Relaxed surfaces of Ni6O7 (P-1)

Miller indices refer to the conventional cell with roughly a = 5.1 Å, b = 5.8 Å, c = 8.9 Å, alpha = 89.9°, beta = 83.8°, gamma = 73.2°. A slab's termination, or an adsorbate's site, needn't be the most stable one. Unless it was free, the lattice is the bulk crystal's, which may come from another functional.

A (-121) slab (48 Ni and 56 O atoms, net moment 0.3 μB), relaxed in RPBE:
104
Lattice="10.8398 0 0 4.238 11.4595 0 0 0 20.6929" pbc="T T F"
O 11.852 4.463 6.861
O 13.278 11.167 6.863
Ni 0.041 0.106 7.208
O 2.005 0.734 7.211
Ni 4.15 0.977 7.197
Ni 1.612 2.644 7.223
Ni 10.03 4.069 7.195
Ni 7.556 5.684 7.217
O 9.637 5.893 7.247
Ni 11.694 6.445 7.248
Ni 5.032 7.391 7.245
Ni 6.912 9.675 7.208
O 8.674 10.474 7.21
Ni 10.689 10.492 7.244
O 6.275 0.967 7.296
Ni 8.209 1.428 7.287
O 10.565 2.213 7.307
O 3.485 2.956 7.283
Ni 3.564 4.901 7.251
O 5.466 5.553 7.256
O 3.065 6.899 7.344
O 6.915 7.714 7.279
O 4.651 9.34 7.277
Ni 13.407 9.254 7.312
O 8.164 3.677 7.388
O 11.52 8.718 7.357
O 0.2 0.059 9.236
O 4.068 0.888 9.199
Ni 9.636 6.141 9.236
O 11.6 6.763 9.237
Ni 2.102 0.459 9.292
Ni 6.234 1.208 9.293
O 8.326 1.759 9.288
Ni 10.428 2.057 9.317
Ni 3.664 2.896 9.309
Ni 7.954 3.66 9.317
Ni 5.481 5.339 9.33
O 7.538 5.623 9.314
Ni 2.963 6.908 9.314
O 5.136 7.393 9.283
Ni 7.102 7.734 9.272
Ni 11.29 8.645 9.261
O 13.503 8.808 9.332
Ni 4.62 9.409 9.291
O 6.699 9.995 9.257
Ni 8.747 10.281 9.298
O 10.71 10.523 9.337
O 1.678 2.304 9.448
O 3.525 5.005 9.38
O 9.073 8.146 9.443
O 5.972 3.258 9.513
O 9.844 4.042 9.468
O 7.263 7.796 11.225
O 11.136 8.579 11.18
O 4.589 9.533 11.245
O 8.035 3.692 11.25
O 2.742 6.832 11.313
O 6.397 1.315 11.356
Ni 8.36 1.557 11.395
O 10.408 1.842 11.436
Ni 1.647 2.429 11.402
O 3.605 3.03 11.361
Ni 5.817 3.193 11.432
Ni 10.005 4.103 11.421
O 11.971 4.445 11.41
Ni 3.305 4.93 11.379
O 9.57 6.215 11.379
Ni 11.626 6.498 11.362
Ni 9.154 8.178 11.376
Ni 13.444 8.941 11.384
Ni 6.68 9.781 11.376
O 8.781 10.079 11.405
Ni 10.873 10.63 11.399
Ni 15.005 11.379 11.401
O 1.83 0.319 11.457
O 5.507 5.075 11.456
Ni 7.471 5.697 11.457
O 13.039 10.949 11.494
O 5.587 3.12 13.336
O 3.203 4.939 13.349
O 8.943 8.16 13.305
Ni 6.418 1.346 13.449
O 1.616 2.497 13.416
Ni 3.7 2.584 13.381
O 10.193 4.124 13.414
Ni 12.075 4.447 13.447
Ni 5.413 5.393 13.445
O 7.47 5.944 13.446
O 11.642 6.285 13.437
Ni 2.704 6.937 13.442
O 13.622 8.881 13.41
O 6.543 9.624 13.386
Ni 8.898 10.41 13.406
O 10.832 10.871 13.397
Ni 1.988 0.272 13.485
O 8.433 1.364 13.483
Ni 10.195 2.163 13.485
Ni 9.552 6.154 13.476
Ni 7.077 7.769 13.497
Ni 4.656 9.194 13.469
Ni 12.957 10.861 13.496
O 4.263 11.104 13.482
O 3.829 0.67 13.83
O 5.255 7.375 13.832

A (-121) slab with O added as an adsorbate (48 Ni and 57 O atoms, net moment 1.5 μB), relaxed in RPBE with the first 52 atoms held:
105
Lattice="10.8398 0 0 4.238 11.4595 0 0 0 20.6929" pbc="T T F"
O 11.852 4.463 5.611
O 13.278 11.167 5.613
Ni 4.15 0.977 5.947
Ni 10.03 4.069 5.945
Ni 0.041 0.106 5.958
O 2.005 0.734 5.961
O 6.275 0.967 6.046
Ni 8.209 1.428 6.037
Ni 1.612 2.644 5.973
O 3.485 2.956 6.033
Ni 3.564 4.901 6.001
O 5.466 5.553 6.006
Ni 7.556 5.684 5.967
O 9.637 5.893 5.997
Ni 11.694 6.445 5.998
Ni 5.032 7.391 5.995
O 6.915 7.714 6.029
O 4.651 9.34 6.027
Ni 6.912 9.675 5.958
O 8.674 10.474 5.96
Ni 10.689 10.492 5.994
O 10.565 2.213 6.057
O 8.164 3.677 6.138
O 3.065 6.899 6.094
O 11.52 8.718 6.107
Ni 13.407 9.254 6.062
O 4.068 0.888 7.949
O 0.2 0.059 7.986
Ni 2.102 0.459 8.042
Ni 6.234 1.208 8.043
O 8.326 1.759 8.038
Ni 9.636 6.141 7.986
O 11.6 6.763 7.987
O 5.136 7.393 8.033
Ni 7.102 7.734 8.022
Ni 11.29 8.645 8.011
Ni 4.62 9.409 8.041
O 6.699 9.995 8.007
Ni 8.747 10.281 8.048
Ni 10.428 2.057 8.067
Ni 3.664 2.896 8.059
Ni 7.954 3.66 8.067
O 3.525 5.005 8.13
Ni 5.481 5.339 8.08
O 7.538 5.623 8.064
Ni 2.963 6.908 8.064
O 13.503 8.808 8.082
O 10.71 10.523 8.087
O 1.678 2.304 8.198
O 9.844 4.042 8.218
O 9.073 8.146 8.193
O 5.972 3.258 8.263
O 11.125 8.57 9.929
O 6.396 1.285 10.04
O 10.366 1.902 10.017
O 3.665 3.016 10.013
O 8.016 3.691 10.004
O 7.266 7.823 9.969
O 4.591 9.565 9.996
Ni 3.33 4.888 10.137
O 9.551 6.258 10.119
Ni 11.609 6.436 10.109
O 2.737 6.763 10.149
Ni 9.157 8.183 10.118
Ni 13.461 8.993 10.122
Ni 6.678 9.818 10.124
O 8.783 10.057 10.128
O 1.844 0.356 10.206
Ni 8.35 1.574 10.161
Ni 1.682 2.414 10.169
Ni 5.836 3.171 10.188
Ni 9.974 3.996 10.214
O 5.538 5.076 10.219
Ni 7.471 5.711 10.212
Ni 10.87 10.626 10.156
Ni 14.993 11.435 10.165
O 11.921 4.366 10.252
O 13.007 10.999 10.262
O 8.948 8.191 12.049
O 5.643 3.045 12.074
O 3.41 4.663 12.071
O 13.628 8.986 12.144
Ni 8.815 10.32 12.149
Ni 1.872 0.409 12.23
Ni 6.184 1.205 12.218
O 8.127 1.444 12.215
O 1.914 2.401 12.175
Ni 3.792 2.706 12.163
O 10.007 4.169 12.199
Ni 5.32 5.556 12.16
O 7.453 6.009 12.191
Ni 9.518 6.146 12.232
O 11.577 6.253 12.228
Ni 13.194 7.158 12.175
Ni 4.678 9.265 12.231
O 6.618 9.745 12.153
O 10.795 10.825 12.154
O 4.24 11.117 12.232
Ni 12.055 4.342 12.252
Ni 7.089 7.835 12.252
Ni 12.948 10.954 12.26
O 4.32 0.854 12.527
O 5.287 7.476 12.57
Ni 9.019 2.834 13.113
O 9.034 2.907 14.773

A (-121) slab (48 Ni and 56 O atoms, net moment 0.1 μB), relaxed in RPBE with the first 52 atoms held:
104
Lattice="10.8398 0 0 4.238 11.4595 0 0 0 20.6929" pbc="T T F"
O 11.852 4.463 5.611
O 13.278 11.167 5.613
Ni 4.15 0.977 5.947
Ni 10.03 4.069 5.945
Ni 0.041 0.106 5.958
O 2.005 0.734 5.961
O 6.275 0.967 6.046
Ni 8.209 1.428 6.037
Ni 1.612 2.644 5.973
O 3.485 2.956 6.033
Ni 3.564 4.901 6.001
O 5.466 5.553 6.006
Ni 7.556 5.684 5.967
O 9.637 5.893 5.997
Ni 11.694 6.445 5.998
Ni 5.032 7.391 5.995
O 6.915 7.714 6.029
O 4.651 9.34 6.027
Ni 6.912 9.675 5.958
O 8.674 10.474 5.96
Ni 10.689 10.492 5.994
O 10.565 2.213 6.057
O 8.164 3.677 6.138
O 3.065 6.899 6.094
O 11.52 8.718 6.107
Ni 13.407 9.254 6.062
O 4.068 0.888 7.949
O 0.2 0.059 7.986
Ni 2.102 0.459 8.042
Ni 6.234 1.208 8.043
O 8.326 1.759 8.038
Ni 9.636 6.141 7.986
O 11.6 6.763 7.987
O 5.136 7.393 8.033
Ni 7.102 7.734 8.022
Ni 11.29 8.645 8.011
Ni 4.62 9.409 8.041
O 6.699 9.995 8.007
Ni 8.747 10.281 8.048
Ni 10.428 2.057 8.067
Ni 3.664 2.896 8.059
Ni 7.954 3.66 8.067
O 3.525 5.005 8.13
Ni 5.481 5.339 8.08
O 7.538 5.623 8.064
Ni 2.963 6.908 8.064
O 13.503 8.808 8.082
O 10.71 10.523 8.087
O 1.678 2.304 8.198
O 9.844 4.042 8.218
O 9.073 8.146 8.193
O 5.972 3.258 8.263
O 11.124 8.57 9.929
O 6.399 1.275 10.046
O 10.372 1.905 10.024
O 3.66 3.006 10.008
O 8.011 3.688 10.006
O 7.261 7.807 9.957
O 4.593 9.57 9.993
Ni 8.347 1.569 10.148
Ni 3.324 4.891 10.14
O 9.565 6.231 10.123
Ni 11.617 6.456 10.116
Ni 9.154 8.172 10.113
Ni 13.469 8.994 10.122
Ni 6.675 9.808 10.122
O 8.772 10.05 10.122
O 1.842 0.355 10.205
Ni 1.681 2.421 10.172
Ni 5.833 3.162 10.195
Ni 10 4.037 10.201
O 5.529 5.068 10.232
Ni 7.465 5.707 10.22
O 2.745 6.793 10.154
Ni 10.857 10.615 10.159
Ni 14.999 11.438 10.174
O 11.973 4.396 10.257
O 13.015 11.008 10.281
O 8.949 8.174 12.047
O 5.626 3.007 12.084
O 3.407 4.665 12.097
Ni 8.792 10.283 12.149
Ni 1.936 0.408 12.224
Ni 6.122 1.16 12.22
O 1.905 2.419 12.182
Ni 3.776 2.716 12.171
Ni 5.304 5.577 12.155
O 7.464 6.004 12.207
Ni 9.529 6.184 12.244
O 11.59 6.286 12.248
Ni 13.217 7.167 12.174
O 13.644 8.998 12.162
Ni 4.692 9.275 12.248
O 6.632 9.737 12.158
O 10.742 10.784 12.155
O 4.268 11.126 12.246
O 8.06 1.367 12.341
O 10.053 4.227 12.274
Ni 12.098 4.373 12.259
Ni 7.093 7.827 12.27
Ni 12.95 10.919 12.273
O 4.232 0.836 12.528
O 5.291 7.481 12.595
Ni 9.066 2.794 12.654
